Relaxed surfaces of Ca4Ni3C4N (C2/m)

Miller indices refer to the conventional cell with roughly a = 11.1 Å, b = 3.7 Å, c = 9.8 Å, beta = 113.4°. A slab's termination, or an adsorbate's site, needn't be the most stable one. Unless it was free, the lattice is the bulk crystal's, which may come from another functional.

A (201) slab (24 C, 24 Ca, 6 N and 18 Ni atoms), relaxed in RPBE:
72
Lattice="3.7916 0 0 0 26.2986 0 0 0 25.8707" pbc="T T F"
Ca 0 10.979 7.623
Ca 1.896 24.128 7.623
Ca 1.896 7.433 7.686
Ca 0 20.582 7.686
C 0 0.381 8.699
C 1.896 13.531 8.699
C 1.896 12.234 8.838
C 0 25.384 8.838
Ni 0 2.182 8.891
Ni 1.896 15.331 8.891
N 0 4.017 9.051
C 0 8.924 9.15
N 1.896 17.166 9.051
C 1.896 22.074 9.15
Ni 1.896 4.052 9.187
Ni 0 17.201 9.187
Ni 0 5.816 9.313
Ni 1.896 18.965 9.313
C 0 7.633 9.391
C 1.896 20.782 9.391
Ca 1.896 0.506 10.401
Ca 0 13.655 10.401
Ca 1.896 10.28 10.583
Ca 0 23.429 10.583
Ca 1.896 6.802 11.369
Ca 0 19.951 11.369
Ca 0 3.545 11.534
Ca 1.896 16.695 11.534
C 0 9.533 12.517
C 1.896 22.682 12.517
Ni 0 11.344 12.614
Ni 1.896 24.493 12.614
C 0 8.244 12.714
C 1.896 21.393 12.714
Ni 0 0 12.935
N 1.896 0 12.935
N 0 13.149 12.935
Ni 1.896 13.149 12.935
C 1.896 4.906 13.157
C 0 18.055 13.157
Ni 1.896 1.805 13.257
Ni 0 14.955 13.257
C 1.896 3.617 13.353
C 0 16.766 13.353
Ca 1.896 9.604 14.337
Ca 0 22.753 14.337
Ca 0 6.347 14.502
Ca 1.896 19.497 14.502
Ca 0 2.87 15.288
Ca 1.896 16.019 15.288
Ca 0 12.643 15.47
Ca 1.896 25.793 15.47
C 1.896 5.516 16.479
C 0 18.666 16.479
Ni 1.896 7.334 16.558
Ni 0 20.483 16.558
C 1.896 4.225 16.721
Ni 0 9.097 16.684
C 0 17.374 16.721
Ni 1.896 22.246 16.684
N 1.896 9.133 16.82
N 0 22.282 16.82
C 0 0.915 17.033
Ni 1.896 10.967 16.98
C 1.896 14.064 17.033
Ni 0 24.116 16.98
C 1.896 12.768 17.171
C 0 25.917 17.171
Ca 1.896 2.17 18.247
Ca 0 5.716 18.184
Ca 0 15.32 18.247
Ca 1.896 18.865 18.184

A (201) slab with C added as an adsorbate (49 C, 48 Ca, 12 N and 36 Ni atoms), relaxed in RPBE with the first 76 atoms held:
145
Lattice="7.5833 0 0 0 26.2986 0 0 0 25.8707" pbc="T T F"
Ca 1.896 7.433 6.436
Ca 5.687 7.433 6.436
Ca 0 10.979 6.373
Ca 3.792 10.979 6.373
Ca 0 20.582 6.436
Ca 3.792 20.582 6.436
Ca 1.896 24.128 6.373
Ca 5.687 24.128 6.373
C 0 0.381 7.449
C 3.792 0.381 7.449
C 1.896 13.531 7.449
C 5.687 13.531 7.449
Ni 0 2.182 7.641
Ni 3.792 2.182 7.641
C 1.896 12.234 7.588
C 5.687 12.234 7.588
Ni 1.896 15.331 7.641
Ni 5.687 15.331 7.641
C 0 25.384 7.588
C 3.792 25.384 7.588
N 0 4.017 7.801
N 3.792 4.017 7.801
N 1.896 17.166 7.801
N 5.687 17.166 7.801
Ni 1.896 4.052 7.937
Ni 5.687 4.052 7.937
C 0 8.924 7.9
C 3.792 8.924 7.9
Ni 0 17.201 7.937
Ni 3.792 17.201 7.937
C 1.896 22.074 7.9
C 5.687 22.074 7.9
Ni 0 5.816 8.063
Ni 3.792 5.816 8.063
C 0 7.633 8.141
C 3.792 7.633 8.141
Ni 1.896 18.965 8.063
Ni 5.687 18.965 8.063
C 1.896 20.782 8.141
C 5.687 20.782 8.141
Ca 1.896 0.506 9.151
Ca 5.687 0.506 9.151
Ca 0 13.655 9.151
Ca 3.792 13.655 9.151
Ca 1.896 10.28 9.333
Ca 5.687 10.28 9.333
Ca 0 23.429 9.333
Ca 3.792 23.429 9.333
Ca 1.896 6.802 10.119
Ca 5.687 6.802 10.119
Ca 0 19.951 10.119
Ca 3.792 19.951 10.119
Ca 0 3.545 10.284
Ca 3.792 3.545 10.284
Ca 1.896 16.695 10.284
Ca 5.687 16.695 10.284
C 0 9.533 11.267
C 3.792 9.533 11.267
C 1.896 22.682 11.267
C 5.687 22.682 11.267
Ni 0 11.344 11.364
Ni 3.792 11.344 11.364
Ni 1.896 24.493 11.364
Ni 5.687 24.493 11.364
C 0 8.244 11.464
C 3.792 8.244 11.464
C 1.896 21.393 11.464
C 5.687 21.393 11.464
Ni 0 0 11.685
N 1.896 0 11.685
Ni 3.792 0 11.685
N 5.687 0 11.685
N 0 13.149 11.685
Ni 1.896 13.149 11.685
N 3.792 13.149 11.685
Ni 5.687 13.149 11.685
C 1.896 4.895 11.885
C 5.687 4.895 11.887
C 0.025 18.06 11.91
C 3.766 18.06 11.91
Ni 1.896 1.801 12.002
Ni 5.687 1.802 12.003
Ni 3.801 14.96 11.974
Ni 7.574 14.96 11.974
C 1.896 3.609 12.095
C 5.687 3.609 12.096
C 3.805 16.768 12.076
C 7.57 16.768 12.076
Ca 1.896 9.567 13.093
Ca 5.687 9.641 13.084
Ca 3.799 22.778 13.082
Ca 7.576 22.778 13.082
Ca 3.807 6.313 13.211
Ca 7.568 6.313 13.211
Ca 1.896 19.6 13.237
Ca 5.687 19.469 13.259
Ca 5.687 15.943 14.031
Ca 1.896 16.353 13.964
Ca 0.003 2.833 14.058
Ca 3.789 2.833 14.058
Ca 1.896 25.783 14.222
Ca 5.687 25.79 14.229
Ca 0.157 12.715 14.374
Ca 3.634 12.715 14.374
C 1.896 5.238 15.214
C 5.687 5.385 15.212
Ni 1.896 7.036 15.239
C 3.812 18.743 15.204
C 7.563 18.743 15.204
Ni 5.687 7.188 15.276
Ni 0.021 20.553 15.277
Ni 3.771 20.553 15.277
Ni 3.803 8.826 15.387
Ni 7.572 8.826 15.387
Ni 1.896 22.298 15.424
Ni 5.687 22.3 15.432
C 1.896 3.974 15.539
C 5.687 4.105 15.493
N 1.896 8.786 15.491
N 5.687 8.997 15.521
C 3.945 17.47 15.456
C 7.429 17.47 15.456
C 1.896 14.764 15.615
N 3.794 22.326 15.574
N 7.581 22.326 15.574
Ni 5.687 10.851 15.676
Ni 0.003 24.138 15.747
Ni 3.789 24.138 15.747
C 3.81 0.917 15.781
C 7.565 0.917 15.781
Ni 1.896 10.512 15.847
C 5.687 13.967 15.814
C 5.687 12.669 15.882
C 3.794 25.924 15.936
C 7.581 25.924 15.936
C 1.896 13.509 16.129
C 1.896 12.228 16.306
Ca 0 5.601 16.917
Ca 3.792 5.601 16.917
Ca 3.803 15.414 16.943
Ca 7.572 15.414 16.943
Ca 1.896 19.002 16.907
Ca 5.687 18.992 16.923
Ca 5.687 2.105 17.037
Ca 1.896 2.003 17.056

A (201) slab with C added as an adsorbate (49 C, 48 Ca, 12 N and 36 Ni atoms), relaxed in RPBE with the first 76 atoms held:
145
Lattice="7.5833 0 0 0 26.2986 0 0 0 25.8707" pbc="T T F"
Ca 1.896 7.433 6.436
Ca 5.687 7.433 6.436
Ca 0 10.979 6.373
Ca 3.792 10.979 6.373
Ca 0 20.582 6.436
Ca 3.792 20.582 6.436
Ca 1.896 24.128 6.373
Ca 5.687 24.128 6.373
C 0 0.381 7.449
C 3.792 0.381 7.449
C 1.896 13.531 7.449
C 5.687 13.531 7.449
Ni 0 2.182 7.641
Ni 3.792 2.182 7.641
C 1.896 12.234 7.588
C 5.687 12.234 7.588
Ni 1.896 15.331 7.641
Ni 5.687 15.331 7.641
C 0 25.384 7.588
C 3.792 25.384 7.588
N 0 4.017 7.801
N 3.792 4.017 7.801
N 1.896 17.166 7.801
N 5.687 17.166 7.801
Ni 1.896 4.052 7.937
Ni 5.687 4.052 7.937
C 0 8.924 7.9
C 3.792 8.924 7.9
Ni 0 17.201 7.937
Ni 3.792 17.201 7.937
C 1.896 22.074 7.9
C 5.687 22.074 7.9
Ni 0 5.816 8.063
Ni 3.792 5.816 8.063
C 0 7.633 8.141
C 3.792 7.633 8.141
Ni 1.896 18.965 8.063
Ni 5.687 18.965 8.063
C 1.896 20.782 8.141
C 5.687 20.782 8.141
Ca 1.896 0.506 9.151
Ca 5.687 0.506 9.151
Ca 0 13.655 9.151
Ca 3.792 13.655 9.151
Ca 1.896 10.28 9.333
Ca 5.687 10.28 9.333
Ca 0 23.429 9.333
Ca 3.792 23.429 9.333
Ca 1.896 6.802 10.119
Ca 5.687 6.802 10.119
Ca 0 19.951 10.119
Ca 3.792 19.951 10.119
Ca 0 3.545 10.284
Ca 3.792 3.545 10.284
Ca 1.896 16.695 10.284
Ca 5.687 16.695 10.284
C 0 9.533 11.267
C 3.792 9.533 11.267
C 1.896 22.682 11.267
C 5.687 22.682 11.267
Ni 0 11.344 11.364
Ni 3.792 11.344 11.364
Ni 1.896 24.493 11.364
Ni 5.687 24.493 11.364
C 0 8.244 11.464
C 3.792 8.244 11.464
C 1.896 21.393 11.464
C 5.687 21.393 11.464
Ni 0 0 11.685
N 1.896 0 11.685
Ni 3.792 0 11.685
N 5.687 0 11.685
N 0 13.149 11.685
Ni 1.896 13.149 11.685
N 3.792 13.149 11.685
Ni 5.687 13.149 11.685
C 1.896 4.909 11.912
C 5.688 4.907 11.911
C 3.769 18.048 11.888
C 7.578 18.042 11.86
Ni 1.897 1.808 12.002
Ni 5.688 1.806 12.007
Ni 0.003 14.95 12.014
Ni 3.793 14.952 12.011
C 1.897 3.619 12.1
C 5.688 3.617 12.101
C 0 16.76 12.098
C 3.786 16.761 12.102
Ca 1.897 9.613 13.086
Ca 5.688 9.613 13.087
Ca 3.807 22.776 13.05
Ca 5.656 19.449 13.163
Ca 1.873 19.485 13.23
Ca 7.579 22.711 13.158
Ca 0.001 6.36 13.253
Ca 3.793 6.358 13.251
Ca 0.004 2.899 14.028
Ca 3.799 2.895 14.032
Ca 5.697 16.001 14.033
Ca 1.899 16.025 14.057
Ca 0.006 12.645 14.221
Ca 3.794 12.648 14.227
Ca 1.911 25.84 14.191
Ca 5.701 25.797 14.224
C 1.901 5.539 15.223
C 5.691 5.535 15.222
C 0.013 18.588 15.185
C 3.818 18.693 15.236
Ni 7.454 20.388 15.221
Ni 1.9 7.355 15.305
Ni 5.689 7.351 15.303
Ni 3.881 20.516 15.268
Ni 0.003 9.116 15.43
Ni 3.794 9.12 15.432
C 1.902 4.248 15.463
C 5.695 4.244 15.464
C 0.027 17.31 15.473
C 3.809 17.406 15.461
N 3.84 22.328 15.517
Ni 5.697 22.36 15.509
N 5.69 9.146 15.573
N 1.899 9.152 15.573
Ni 1.996 22.163 15.635
Ni 1.894 10.986 15.734
Ni 5.696 10.976 15.736
Ni 3.771 24.161 15.703
C 0.012 0.944 15.769
C 3.802 0.955 15.781
C 1.917 14.083 15.816
C 5.677 14.069 15.773
C 1.901 12.785 15.934
C 5.691 12.774 15.921
Ni 0.065 24.151 15.855
C 0.033 25.951 15.901
C 3.785 25.959 15.909
N 7.533 22.272 16.077
C 0.594 21.353 16.764
Ca 0.004 5.735 16.932
Ca 3.797 5.737 16.934
Ca 5.732 18.813 16.949
Ca 1.909 2.217 17.003
Ca 5.693 2.215 17.001
Ca 7.571 15.287 17.012
Ca 3.818 15.359 17.009
Ca 1.853 19.218 16.956

A (201) slab with C added as an adsorbate (49 C, 48 Ca, 12 N and 36 Ni atoms), relaxed in RPBE with the first 76 atoms held:
145
Lattice="7.5833 0 0 0 26.2986 0 0 0 25.8707" pbc="T T F"
Ca 1.896 7.433 6.436
Ca 5.687 7.433 6.436
Ca 0 10.979 6.373
Ca 3.792 10.979 6.373
Ca 0 20.582 6.436
Ca 3.792 20.582 6.436
Ca 1.896 24.128 6.373
Ca 5.687 24.128 6.373
C 0 0.381 7.449
C 3.792 0.381 7.449
C 1.896 13.531 7.449
C 5.687 13.531 7.449
Ni 0 2.182 7.641
Ni 3.792 2.182 7.641
C 1.896 12.234 7.588
C 5.687 12.234 7.588
Ni 1.896 15.331 7.641
Ni 5.687 15.331 7.641
C 0 25.384 7.588
C 3.792 25.384 7.588
N 0 4.017 7.801
N 3.792 4.017 7.801
N 1.896 17.166 7.801
N 5.687 17.166 7.801
Ni 1.896 4.052 7.937
Ni 5.687 4.052 7.937
C 0 8.924 7.9
C 3.792 8.924 7.9
Ni 0 17.201 7.937
Ni 3.792 17.201 7.937
C 1.896 22.074 7.9
C 5.687 22.074 7.9
Ni 0 5.816 8.063
Ni 3.792 5.816 8.063
C 0 7.633 8.141
C 3.792 7.633 8.141
Ni 1.896 18.965 8.063
Ni 5.687 18.965 8.063
C 1.896 20.782 8.141
C 5.687 20.782 8.141
Ca 1.896 0.506 9.151
Ca 5.687 0.506 9.151
Ca 0 13.655 9.151
Ca 3.792 13.655 9.151
Ca 1.896 10.28 9.333
Ca 5.687 10.28 9.333
Ca 0 23.429 9.333
Ca 3.792 23.429 9.333
Ca 1.896 6.802 10.119
Ca 5.687 6.802 10.119
Ca 0 19.951 10.119
Ca 3.792 19.951 10.119
Ca 0 3.545 10.284
Ca 3.792 3.545 10.284
Ca 1.896 16.695 10.284
Ca 5.687 16.695 10.284
C 0 9.533 11.267
C 3.792 9.533 11.267
C 1.896 22.682 11.267
C 5.687 22.682 11.267
Ni 0 11.344 11.364
Ni 3.792 11.344 11.364
Ni 1.896 24.493 11.364
Ni 5.687 24.493 11.364
C 0 8.244 11.464
C 3.792 8.244 11.464
C 1.896 21.393 11.464
C 5.687 21.393 11.464
Ni 0 0 11.685
N 1.896 0 11.685
Ni 3.792 0 11.685
N 5.687 0 11.685
N 0 13.149 11.685
Ni 1.896 13.149 11.685
N 3.792 13.149 11.685
Ni 5.687 13.149 11.685
C 1.893 4.904 11.902
C 5.69 4.904 11.902
C 0 18.038 11.877
C 3.792 18.05 11.884
Ni 1.897 1.806 11.999
Ni 5.687 1.806 11.999
Ni 0 14.948 12.026
Ni 3.792 14.955 12.024
C 1.897 3.615 12.096
C 5.687 3.615 12.096
C 0 16.759 12.112
C 3.792 16.769 12.118
Ca 1.899 9.569 13.081
Ca 5.684 9.569 13.081
Ca 0 22.809 13.092
Ca 3.792 22.788 13.09
Ca 0 6.349 13.236
Ca 3.792 6.331 13.228
Ca 1.888 19.499 13.242
Ca 5.696 19.499 13.242
Ca 0 2.918 14.035
Ca 3.792 2.886 14.042
Ca 0 12.552 14.167
Ca 3.792 12.581 14.233
Ca 1.846 15.946 14.156
Ca 5.737 15.946 14.156
Ca 1.894 25.842 14.236
Ca 5.689 25.842 14.236
C 0 18.968 15.007
C 1.908 5.472 15.21
C 5.675 5.472 15.21
C 3.792 18.758 15.219
Ni 1.914 7.279 15.278
Ni 5.669 7.279 15.278
Ni 3.792 20.576 15.302
Ni 0 20.764 15.261
Ni 0 8.987 15.414
Ni 3.792 9.061 15.424
C 3.792 17.46 15.436
C 0 17.692 15.364
C 1.904 4.191 15.483
C 5.679 4.191 15.483
Ni 1.908 22.424 15.463
Ni 5.676 22.424 15.463
N 1.895 9.056 15.567
N 5.689 9.056 15.567
N 3.792 22.379 15.579
N 0 22.499 15.613
Ni 1.823 10.867 15.737
Ni 5.761 10.867 15.737
C 3.792 0.996 15.791
C 0 1.066 15.781
C 2.071 13.936 15.781
C 5.512 13.936 15.781
Ni 3.792 24.212 15.753
Ni 0 24.292 15.788
C 1.896 12.657 15.923
C 5.688 12.657 15.923
C 3.792 26.001 15.94
C 0 16.507 15.974
C 0 26.077 15.958
Ca 1.809 18.788 16.793
Ca 5.774 18.788 16.793
Ca 0 5.726 16.914
Ca 3.792 5.701 16.937
Ca 1.902 2.189 17.025
Ca 5.682 2.189 17.025
Ca 3.792 15.388 16.971
Ca 0 14.515 17.134

A (201) slab (48 C, 48 Ca, 12 N and 36 Ni atoms), relaxed in RPBE with the first 76 atoms held:
144
Lattice="7.5833 0 0 0 26.2986 0 0 0 25.8707" pbc="T T F"
Ca 1.896 7.433 6.436
Ca 5.687 7.433 6.436
Ca 0 10.979 6.373
Ca 3.792 10.979 6.373
Ca 0 20.582 6.436
Ca 3.792 20.582 6.436
Ca 1.896 24.128 6.373
Ca 5.687 24.128 6.373
C 0 0.381 7.449
C 3.792 0.381 7.449
C 1.896 13.531 7.449
C 5.687 13.531 7.449
Ni 0 2.182 7.641
Ni 3.792 2.182 7.641
C 1.896 12.234 7.588
C 5.687 12.234 7.588
Ni 1.896 15.331 7.641
Ni 5.687 15.331 7.641
C 0 25.384 7.588
C 3.792 25.384 7.588
N 0 4.017 7.801
N 3.792 4.017 7.801
N 1.896 17.166 7.801
N 5.687 17.166 7.801
Ni 1.896 4.052 7.937
Ni 5.687 4.052 7.937
C 0 8.924 7.9
C 3.792 8.924 7.9
Ni 0 17.201 7.937
Ni 3.792 17.201 7.937
C 1.896 22.074 7.9
C 5.687 22.074 7.9
Ni 0 5.816 8.063
Ni 3.792 5.816 8.063
C 0 7.633 8.141
C 3.792 7.633 8.141
Ni 1.896 18.965 8.063
Ni 5.687 18.965 8.063
C 1.896 20.782 8.141
C 5.687 20.782 8.141
Ca 1.896 0.506 9.151
Ca 5.687 0.506 9.151
Ca 0 13.655 9.151
Ca 3.792 13.655 9.151
Ca 1.896 10.28 9.333
Ca 5.687 10.28 9.333
Ca 0 23.429 9.333
Ca 3.792 23.429 9.333
Ca 1.896 6.802 10.119
Ca 5.687 6.802 10.119
Ca 0 19.951 10.119
Ca 3.792 19.951 10.119
Ca 0 3.545 10.284
Ca 3.792 3.545 10.284
Ca 1.896 16.695 10.284
Ca 5.687 16.695 10.284
C 0 9.533 11.267
C 3.792 9.533 11.267
C 1.896 22.682 11.267
C 5.687 22.682 11.267
Ni 0 11.344 11.364
Ni 3.792 11.344 11.364
Ni 1.896 24.493 11.364
Ni 5.687 24.493 11.364
C 0 8.244 11.464
C 3.792 8.244 11.464
C 1.896 21.393 11.464
C 5.687 21.393 11.464
Ni 0 0 11.685
N 1.896 0 11.685
Ni 3.792 0 11.685
N 5.687 0 11.685
N 0 13.149 11.685
Ni 1.896 13.149 11.685
N 3.792 13.149 11.685
Ni 5.687 13.149 11.685
C 1.896 4.906 11.909
C 5.687 4.906 11.909
C 0 18.055 11.91
C 3.792 18.056 11.91
Ni 1.896 1.806 12.006
Ni 5.688 1.806 12.006
Ni 0 14.955 12.006
Ni 3.792 14.955 12.006
C 1.896 3.617 12.104
C 5.687 3.617 12.104
C 0 16.766 12.104
C 3.792 16.766 12.104
Ca 1.896 9.608 13.087
Ca 5.688 9.608 13.087
Ca 0 22.758 13.087
Ca 3.792 22.758 13.087
Ca 0 6.35 13.254
Ca 3.792 6.349 13.252
Ca 1.895 19.5 13.255
Ca 5.688 19.5 13.255
Ca 0 2.871 14.039
Ca 3.792 2.871 14.038
Ca 1.896 16.021 14.038
Ca 5.687 16.021 14.038
Ca 0 12.645 14.22
Ca 3.792 12.644 14.219
Ca 1.896 25.795 14.22
Ca 5.687 25.795 14.22
C 1.896 5.52 15.228
C 5.688 5.52 15.228
C 0 18.673 15.231
C 3.792 18.673 15.228
Ni 1.896 7.338 15.306
Ni 5.687 7.338 15.306
Ni 0 20.49 15.309
Ni 3.792 20.49 15.307
Ni 0 9.103 15.43
Ni 3.792 9.104 15.429
Ni 1.896 22.255 15.431
Ni 5.687 22.255 15.431
C 1.896 4.229 15.468
C 5.687 4.229 15.468
C 0 17.381 15.47
C 3.792 17.381 15.469
N 1.896 9.136 15.57
N 5.687 9.136 15.57
N 0 22.287 15.573
N 3.792 22.287 15.571
Ni 1.896 10.971 15.73
Ni 5.687 10.971 15.73
Ni 0 24.121 15.731
Ni 3.792 24.121 15.73
C 0 0.92 15.783
C 3.792 0.92 15.783
C 1.897 14.069 15.783
C 5.687 14.069 15.783
C 1.897 12.773 15.92
C 5.686 12.773 15.92
C 0 25.923 15.921
C 3.792 25.923 15.921
Ca 0 5.719 16.938
Ca 3.792 5.713 16.935
Ca 1.9 18.867 16.939
Ca 5.684 18.867 16.939
Ca 1.895 2.176 17.001
Ca 5.688 2.176 17.001
Ca 0 15.328 17
Ca 3.792 15.328 16.999

A (201) slab with CH3 added as an adsorbate (49 C, 48 Ca, 3 H, 12 N and 36 Ni atoms), relaxed in RPBE with the first 76 atoms held:
148
Lattice="7.5833 0 0 0 26.2986 0 0 0 25.8707" pbc="T T F"
Ca 1.896 7.433 6.436
Ca 5.687 7.433 6.436
Ca 0 10.979 6.373
Ca 3.792 10.979 6.373
Ca 0 20.582 6.436
Ca 3.792 20.582 6.436
Ca 1.896 24.128 6.373
Ca 5.687 24.128 6.373
C 0 0.381 7.449
C 3.792 0.381 7.449
C 1.896 13.531 7.449
C 5.687 13.531 7.449
Ni 0 2.182 7.641
Ni 3.792 2.182 7.641
C 1.896 12.234 7.588
C 5.687 12.234 7.588
Ni 1.896 15.331 7.641
Ni 5.687 15.331 7.641
C 0 25.384 7.588
C 3.792 25.384 7.588
N 0 4.017 7.801
N 3.792 4.017 7.801
N 1.896 17.166 7.801
N 5.687 17.166 7.801
Ni 1.896 4.052 7.937
Ni 5.687 4.052 7.937
C 0 8.924 7.9
C 3.792 8.924 7.9
Ni 0 17.201 7.937
Ni 3.792 17.201 7.937
C 1.896 22.074 7.9
C 5.687 22.074 7.9
Ni 0 5.816 8.063
Ni 3.792 5.816 8.063
C 0 7.633 8.141
C 3.792 7.633 8.141
Ni 1.896 18.965 8.063
Ni 5.687 18.965 8.063
C 1.896 20.782 8.141
C 5.687 20.782 8.141
Ca 1.896 0.506 9.151
Ca 5.687 0.506 9.151
Ca 0 13.655 9.151
Ca 3.792 13.655 9.151
Ca 1.896 10.28 9.333
Ca 5.687 10.28 9.333
Ca 0 23.429 9.333
Ca 3.792 23.429 9.333
Ca 1.896 6.802 10.119
Ca 5.687 6.802 10.119
Ca 0 19.951 10.119
Ca 3.792 19.951 10.119
Ca 0 3.545 10.284
Ca 3.792 3.545 10.284
Ca 1.896 16.695 10.284
Ca 5.687 16.695 10.284
C 0 9.533 11.267
C 3.792 9.533 11.267
C 1.896 22.682 11.267
C 5.687 22.682 11.267
Ni 0 11.344 11.364
Ni 3.792 11.344 11.364
Ni 1.896 24.493 11.364
Ni 5.687 24.493 11.364
C 0 8.244 11.464
C 3.792 8.244 11.464
C 1.896 21.393 11.464
C 5.687 21.393 11.464
Ni 0 0 11.685
N 1.896 0 11.685
Ni 3.792 0 11.685
N 5.687 0 11.685
N 0 13.149 11.685
Ni 1.896 13.149 11.685
N 3.792 13.149 11.685
Ni 5.687 13.149 11.685
C 1.896 4.906 11.907
C 5.687 4.905 11.908
C 0.002 18.055 11.912
C 3.79 18.056 11.912
Ni 1.896 1.806 12.005
Ni 5.687 1.805 12.007
Ni 0.007 14.955 12.006
Ni 3.784 14.955 12.006
C 1.896 3.617 12.103
C 5.687 3.616 12.104
C 0.006 16.766 12.105
C 3.785 16.766 12.105
Ca 1.896 9.602 13.088
Ca 5.687 9.606 13.087
Ca 3.793 22.756 13.087
Ca 7.582 22.756 13.087
Ca 1.896 19.509 13.248
Ca 0 6.347 13.253
Ca 3.791 6.347 13.253
Ca 5.687 19.491 13.254
Ca -0.001 2.867 14.04
Ca 3.792 2.867 14.04
Ca 5.687 16.002 13.994
Ca 1.895 16.013 14.076
Ca 0.012 12.638 14.223
Ca 3.78 12.637 14.222
Ca 1.896 25.802 14.212
Ca 5.687 25.78 14.23
C 1.896 5.511 15.229
C 5.687 5.509 15.228
C 3.822 18.669 15.234
C 7.552 18.67 15.232
Ni 1.896 7.328 15.308
Ni 5.687 7.325 15.306
Ni 3.822 20.481 15.311
Ni 7.552 20.482 15.31
Ni 0 9.089 15.431
Ni 3.792 9.089 15.431
Ni 1.896 22.199 15.427
Ni 5.687 22.299 15.43
C 1.896 4.22 15.47
C 5.687 4.218 15.47
C 3.817 17.377 15.474
C 7.557 17.378 15.473
N 1.896 9.127 15.572
N 5.687 9.123 15.57
N 3.794 22.28 15.571
N 7.58 22.281 15.571
Ni 1.896 10.959 15.734
Ni 5.687 10.957 15.726
C 5.688 14.051 15.738
Ni 0.021 24.114 15.73
Ni 3.77 24.114 15.73
C 0 0.913 15.783
C 3.792 0.913 15.783
C 1.895 14.06 15.81
C 1.896 12.765 15.937
C 5.688 12.76 15.897
C 0.012 25.915 15.921
C 3.78 25.915 15.921
Ca 0 5.707 16.935
Ca 3.792 5.707 16.935
Ca 5.689 18.586 16.944
Ca 1.894 18.965 16.885
Ca 1.896 2.168 17.001
Ca 5.687 2.167 17.001
Ca 3.855 15.338 17.004
Ca 7.519 15.341 17.006
C 5.677 16.433 18.643
H 5.701 15.426 19.127
H 4.783 16.902 19.117
H 6.528 16.951 19.143

A (201) slab with CH3 added as an adsorbate (49 C, 48 Ca, 3 H, 12 N and 36 Ni atoms), relaxed in RPBE with the first 76 atoms held:
148
Lattice="7.5833 0 0 0 26.2986 0 0 0 25.8707" pbc="T T F"
Ca 1.896 7.433 6.436
Ca 5.687 7.433 6.436
Ca 0 10.979 6.373
Ca 3.792 10.979 6.373
Ca 0 20.582 6.436
Ca 3.792 20.582 6.436
Ca 1.896 24.128 6.373
Ca 5.687 24.128 6.373
C 0 0.381 7.449
C 3.792 0.381 7.449
C 1.896 13.531 7.449
C 5.687 13.531 7.449
Ni 0 2.182 7.641
Ni 3.792 2.182 7.641
C 1.896 12.234 7.588
C 5.687 12.234 7.588
Ni 1.896 15.331 7.641
Ni 5.687 15.331 7.641
C 0 25.384 7.588
C 3.792 25.384 7.588
N 0 4.017 7.801
N 3.792 4.017 7.801
N 1.896 17.166 7.801
N 5.687 17.166 7.801
Ni 1.896 4.052 7.937
Ni 5.687 4.052 7.937
C 0 8.924 7.9
C 3.792 8.924 7.9
Ni 0 17.201 7.937
Ni 3.792 17.201 7.937
C 1.896 22.074 7.9
C 5.687 22.074 7.9
Ni 0 5.816 8.063
Ni 3.792 5.816 8.063
C 0 7.633 8.141
C 3.792 7.633 8.141
Ni 1.896 18.965 8.063
Ni 5.687 18.965 8.063
C 1.896 20.782 8.141
C 5.687 20.782 8.141
Ca 1.896 0.506 9.151
Ca 5.687 0.506 9.151
Ca 0 13.655 9.151
Ca 3.792 13.655 9.151
Ca 1.896 10.28 9.333
Ca 5.687 10.28 9.333
Ca 0 23.429 9.333
Ca 3.792 23.429 9.333
Ca 1.896 6.802 10.119
Ca 5.687 6.802 10.119
Ca 0 19.951 10.119
Ca 3.792 19.951 10.119
Ca 0 3.545 10.284
Ca 3.792 3.545 10.284
Ca 1.896 16.695 10.284
Ca 5.687 16.695 10.284
C 0 9.533 11.267
C 3.792 9.533 11.267
C 1.896 22.682 11.267
C 5.687 22.682 11.267
Ni 0 11.344 11.364
Ni 3.792 11.344 11.364
Ni 1.896 24.493 11.364
Ni 5.687 24.493 11.364
C 0 8.244 11.464
C 3.792 8.244 11.464
C 1.896 21.393 11.464
C 5.687 21.393 11.464
Ni 0 0 11.685
N 1.896 0 11.685
Ni 3.792 0 11.685
N 5.687 0 11.685
N 0 13.149 11.685
Ni 1.896 13.149 11.685
N 3.792 13.149 11.685
Ni 5.687 13.149 11.685
C 1.897 4.906 11.907
C 5.687 4.905 11.908
C 0.002 18.056 11.915
C 3.789 18.056 11.914
Ni 1.896 1.806 12.006
Ni 5.688 1.805 12.008
Ni 0.009 14.955 12.009
Ni 3.787 14.955 12.009
C 1.896 3.617 12.103
C 5.688 3.616 12.104
C 0.007 16.766 12.108
C 3.786 16.766 12.107
Ca 1.897 9.603 13.087
Ca 5.689 9.606 13.087
Ca -0.001 22.758 13.087
Ca 3.793 22.758 13.087
Ca 1.897 19.51 13.246
Ca 0.002 6.347 13.252
Ca 3.793 6.347 13.253
Ca 5.689 19.493 13.253
Ca 0.001 2.868 14.039
Ca 3.794 2.868 14.039
Ca 5.693 16.006 13.997
Ca 1.901 16.014 14.075
Ca 0.015 12.638 14.222
Ca 3.784 12.638 14.222
Ca 1.898 25.802 14.213
Ca 5.69 25.781 14.23
C 1.899 5.512 15.228
C 5.691 5.511 15.227
C 3.829 18.67 15.23
C 7.556 18.671 15.232
Ni 1.899 7.33 15.307
Ni 5.691 7.327 15.306
Ni 3.824 20.483 15.307
Ni 7.558 20.484 15.307
Ni 0.003 9.091 15.43
Ni 3.796 9.091 15.43
Ni 1.899 22.201 15.426
Ni 5.69 22.297 15.429
C 1.899 4.221 15.47
C 5.69 4.219 15.469
C 3.824 17.38 15.483
C 7.564 17.38 15.484
N 1.9 9.128 15.572
N 5.691 9.125 15.569
N 0 22.281 15.57
N 3.797 22.281 15.571
Ni 1.901 10.96 15.733
Ni 5.691 10.959 15.726
C 5.692 14.053 15.748
Ni 0.024 24.114 15.73
Ni 3.774 24.114 15.73
C 0.002 0.913 15.784
C 3.794 0.914 15.784
C 1.902 14.06 15.807
C 1.901 12.765 15.936
C 5.692 12.761 15.9
C 0.014 25.916 15.921
C 3.783 25.916 15.921
Ca 0.004 5.712 16.935
Ca 3.795 5.71 16.935
Ca 5.692 18.598 16.939
Ca 1.901 18.958 16.88
Ca 1.898 2.17 17.002
Ca 5.69 2.171 17.002
Ca 3.859 15.336 17
Ca 7.528 15.336 16.998
C 5.695 16.434 18.732
H 5.64 17.426 19.235
H 4.86 15.91 19.255
H 6.585 16.006 19.251
